Relaxed point defects in NbTa3N4 (P-6m2)

Each is one defect in a periodic cell, named by the atoms that it adds and removes. Nearby atoms may have rearranged, and its site needn't be the most stable one. Unless it was free, the lattice is the bulk crystal's, which may come from another functional.

Li in place of one Ta atom (LiN36Nb9Ta26, net moment 2.4 μB), relaxed in r2SCAN:
72
Lattice="8.8227 5.0938 0 -8.8227 5.0938 0 2.9409 5.0938 8.6465" pbc="T T T"
Ta -1.452 2.526 0.002
Li 1.464 2.551 0
Ta -5.868 5.107 0.002
Nb -2.93 5.088 0
Nb 2.92 5.093 0.001
Ta 5.874 5.084 0
Ta 4.406 7.642 0.006
Ta 1.475 7.653 0
N -4.429 4.227 1.44
N -1.44 4.227 1.43
N 4.425 4.226 1.431
N -2.936 6.814 1.432
N -0.002 6.797 1.434
N 2.944 6.821 1.441
N 5.874 6.792 1.441
N -1.494 9.324 1.434
N 1.494 9.336 1.431
N -0.054 1.692 1.474
N 1.449 4.295 1.474
N -5.826 6.759 1.469
Ta 1.464 2.551 2.799
Nb -2.936 5.089 2.886
Ta 0.007 5.094 2.878
Nb 2.931 5.101 2.881
Ta 5.874 5.086 2.887
Ta -4.406 7.633 2.876
Ta -1.475 7.644 2.88
Ta 4.406 7.643 2.904
Ta 7.354 7.633 2.882
Ta 1.476 7.651 2.887
Nb -0.01 10.193 2.877
Ta 2.951 10.186 2.881
N 1.447 4.229 4.307
N -5.884 6.796 4.306
N -2.942 6.815 4.323
N -0.001 6.792 4.323
N 2.943 6.82 4.34
N 5.877 6.791 4.341
N 8.828 6.817 4.307
N -4.394 9.329 4.323
N -1.491 9.327 4.323
N 1.492 9.329 4.322
N 4.392 9.322 4.34
N 7.372 9.325 4.325
Ta 1.466 12.738 5.742
Ta -0.007 5.084 5.76
Nb 2.93 5.098 5.766
Ta -1.476 7.643 5.767
Ta 1.474 7.635 5.769
Ta 4.405 7.644 5.847
Ta 7.359 7.632 5.766
Ta -4.408 7.651 5.76
Ta -2.932 10.187 5.77
Nb 0.007 10.185 5.761
Ta 2.948 10.189 5.764
Nb 5.872 10.193 5.77
N -0.006 6.791 7.213
N 2.887 6.785 7.173
N 5.938 6.76 7.178
N -4.389 9.336 7.216
N -1.488 9.323 7.214
N 1.501 9.321 7.217
N 7.366 9.32 7.215
N 10.269 9.322 7.205
N 4.389 9.389 7.172
N 0.007 11.909 7.207
N 2.937 11.892 7.206
N 5.882 11.913 7.213
Nb 2.931 5.113 8.645
Ta 2.968 10.182 8.645
Ta -1.475 12.716 8.645
Ta 1.467 12.738 8.641
